Relaxed surfaces of RuTaO4 (Cmmm)

Miller indices refer to the conventional cell with roughly a = 6.5 Å, b = 6.7 Å, c = 3.1 Å. A slab's termination, or an adsorbate's site, needn't be the most stable one. Unless it was free, the lattice is the bulk crystal's, which may come from another functional.

A (100) slab (48 O, 12 Ru and 12 Ta atoms), relaxed in RPBE:
72
Lattice="6.1702 0 0 0 13.5968 0 0 0 24.3641" pbc="T T F"
O 4.647 3.046 7.576
O 4.647 9.844 7.576
O 1.562 2.085 7.793
O 1.562 8.884 7.793
O 0.21 5.242 8.473
O 2.913 5.242 8.473
O 0.21 12.039 8.473
O 2.913 12.039 8.473
Ru 0.005 2.986 8.703
Ru 3.118 2.986 8.703
Ru 0.005 9.785 8.703
Ru 3.118 9.785 8.703
Ta 1.562 0.073 8.809
O 3.379 0.827 8.761
O 5.914 0.827 8.761
Ta 1.562 6.872 8.81
O 3.379 7.627 8.762
O 5.914 7.627 8.762
Ta 4.647 5.984 9.104
Ta 4.647 12.782 9.104
O 4.647 3.928 10.009
O 4.647 10.726 10.009
O 1.562 3.016 10.196
O 1.562 9.815 10.195
O 1.562 0.029 10.699
O 1.562 6.828 10.699
O 4.647 6.507 10.891
O 4.647 13.305 10.89
O 3.291 2.123 12.138
O 6.003 2.123 12.138
Ta 1.562 3.179 12.102
O 3.291 8.92 12.138
O 6.003 8.92 12.138
Ta 1.562 9.977 12.101
Ru 0.019 -0.001 12.159
Ru 3.104 -0.001 12.159
Ta 4.647 3.618 12.217
O 0.206 4.675 12.18
O 2.917 4.675 12.18
Ru 0.019 6.798 12.159
Ru 3.104 6.798 12.159
Ta 4.647 10.416 12.216
O 0.206 11.473 12.18
O 2.918 11.473 12.18
O 1.562 0.29 13.427
O 1.562 7.088 13.427
O 4.647 6.767 13.618
O 4.647 13.566 13.619
O 4.647 3.78 14.123
O 4.647 10.579 14.122
O 1.562 2.869 14.308
O 1.562 9.667 14.308
Ta 1.562 0.813 15.214
Ta 1.562 7.611 15.214
Ta 4.647 6.723 15.508
Ta 4.647 13.522 15.508
Ru 0.033 3.81 15.614
Ru 3.09 3.81 15.614
O 0.294 5.968 15.556
O 2.829 5.968 15.556
Ru 0.033 10.609 15.614
Ru 3.09 10.609 15.614
O 0.294 12.768 15.557
O 2.829 12.768 15.557
O 3.295 1.556 15.845
O 5.998 1.556 15.845
O 3.295 8.353 15.845
O 5.998 8.353 15.845
O 4.647 4.711 16.525
O 4.647 11.51 16.524
O 1.562 3.751 16.741
O 1.562 10.549 16.741

A (100) slab with H added as an adsorbate (1 H, 48 O, 12 Ru and 12 Ta atoms, net moment 0.8 μB), relaxed in RPBE with the first 44 atoms held:
73
Lattice="6.1702 0 0 0 13.5968 0 0 0 24.3641" pbc="T T F"
O 4.647 3.046 6.326
O 4.647 9.844 6.326
O 1.562 2.085 6.543
O 1.562 8.884 6.543
O 0.21 5.242 7.223
O 2.913 5.242 7.223
O 0.21 12.039 7.223
O 2.913 12.039 7.223
O 3.379 0.827 7.511
O 5.914 0.827 7.511
Ru 0.005 2.986 7.453
Ru 3.118 2.986 7.453
O 3.379 7.627 7.512
O 5.914 7.627 7.512
Ru 0.005 9.785 7.453
Ru 3.118 9.785 7.453
Ta 1.562 0.073 7.559
Ta 1.562 6.872 7.56
Ta 4.647 5.984 7.854
Ta 4.647 12.782 7.854
O 4.647 3.928 8.759
O 4.647 10.726 8.759
O 1.562 3.016 8.946
O 1.562 9.815 8.945
O 1.562 0.029 9.449
O 1.562 6.828 9.449
O 4.647 6.507 9.641
O 4.647 13.305 9.64
Ru 0.019 -0.001 10.909
Ru 3.104 -0.001 10.909
O 3.291 2.123 10.888
O 6.003 2.123 10.888
Ta 1.562 3.179 10.852
O 0.206 4.675 10.93
O 2.917 4.675 10.93
Ru 0.019 6.798 10.909
Ru 3.104 6.798 10.909
O 3.291 8.92 10.888
O 6.003 8.92 10.888
Ta 1.562 9.977 10.851
O 0.206 11.473 10.93
O 2.918 11.473 10.93
Ta 4.647 3.618 10.967
Ta 4.647 10.416 10.966
O 1.562 0.277 12.184
O 1.561 7.096 12.175
O 4.647 6.766 12.368
O 4.647 13.558 12.372
O 4.647 3.781 12.873
O 4.645 10.577 12.877
O 1.562 2.861 13.058
O 1.561 9.683 13.079
Ta 1.562 0.818 13.962
Ta 1.562 7.606 13.964
O 0.294 5.968 14.308
O 2.829 5.968 14.308
Ta 4.647 6.726 14.257
Ru 0.02 10.6 14.326
Ru 3.102 10.6 14.327
O 0.301 12.763 14.338
O 2.822 12.764 14.339
Ta 4.647 13.512 14.254
Ru 0.03 3.809 14.366
Ru 3.093 3.809 14.366
O 3.3 1.547 14.596
O 5.994 1.547 14.596
O 3.293 8.357 14.59
O 6.001 8.357 14.59
O 4.647 4.714 15.276
O 4.647 11.478 15.251
O 1.561 3.744 15.491
O 1.561 10.534 15.735
H 1.56 11.398 16.185

A (100) slab with H added as an adsorbate (1 H, 48 O, 12 Ru and 12 Ta atoms, net moment 4.1 μB), relaxed in RPBE with the first 44 atoms held:
73
Lattice="6.1702 0 0 0 13.5968 0 0 0 24.3641" pbc="T T F"
O 4.647 3.046 6.326
O 4.647 9.844 6.326
O 1.562 2.085 6.543
O 1.562 8.884 6.543
O 0.21 5.242 7.223
O 2.913 5.242 7.223
O 0.21 12.039 7.223
O 2.913 12.039 7.223
O 3.379 0.827 7.511
O 5.914 0.827 7.511
Ru 0.005 2.986 7.453
Ru 3.118 2.986 7.453
O 3.379 7.627 7.512
O 5.914 7.627 7.512
Ru 0.005 9.785 7.453
Ru 3.118 9.785 7.453
Ta 1.562 0.073 7.559
Ta 1.562 6.872 7.56
Ta 4.647 5.984 7.854
Ta 4.647 12.782 7.854
O 4.647 3.928 8.759
O 4.647 10.726 8.759
O 1.562 3.016 8.946
O 1.562 9.815 8.945
O 1.562 0.029 9.449
O 1.562 6.828 9.449
O 4.647 6.507 9.641
O 4.647 13.305 9.64
Ru 0.019 -0.001 10.909
Ru 3.104 -0.001 10.909
O 3.291 2.123 10.888
O 6.003 2.123 10.888
Ta 1.562 3.179 10.852
O 0.206 4.675 10.93
O 2.917 4.675 10.93
Ru 0.019 6.798 10.909
Ru 3.104 6.798 10.909
O 3.291 8.92 10.888
O 6.003 8.92 10.888
Ta 1.562 9.977 10.851
O 0.206 11.473 10.93
O 2.918 11.473 10.93
Ta 4.647 3.618 10.967
Ta 4.647 10.416 10.966
O 1.561 7.08 12.165
O 4.647 0.028 12.321
O 1.562 0.225 12.263
O 4.647 6.762 12.364
O 4.647 3.802 12.869
O 4.647 10.511 12.9
O 1.562 2.844 13.058
O 1.562 9.665 13.055
Ta 1.562 0.828 14.009
Ta 1.562 7.57 13.95
Ta 4.647 0.112 14.178
Ta 4.647 6.676 14.25
Ru 0.039 3.825 14.348
Ru 3.084 3.825 14.348
O 0.307 5.951 14.282
O 2.816 5.951 14.282
Ru 0.001 10.397 14.411
Ru 3.122 10.397 14.411
O 3.296 1.659 14.547
O 5.998 1.659 14.547
O 0.155 12.799 14.466
O 2.968 12.799 14.466
O 3.299 8.3 14.609
O 5.995 8.3 14.608
O 4.647 4.744 15.277
O 1.561 3.747 15.487
O 1.561 10.356 15.523
O 4.647 10.906 15.765
H 4.647 10.292 16.52
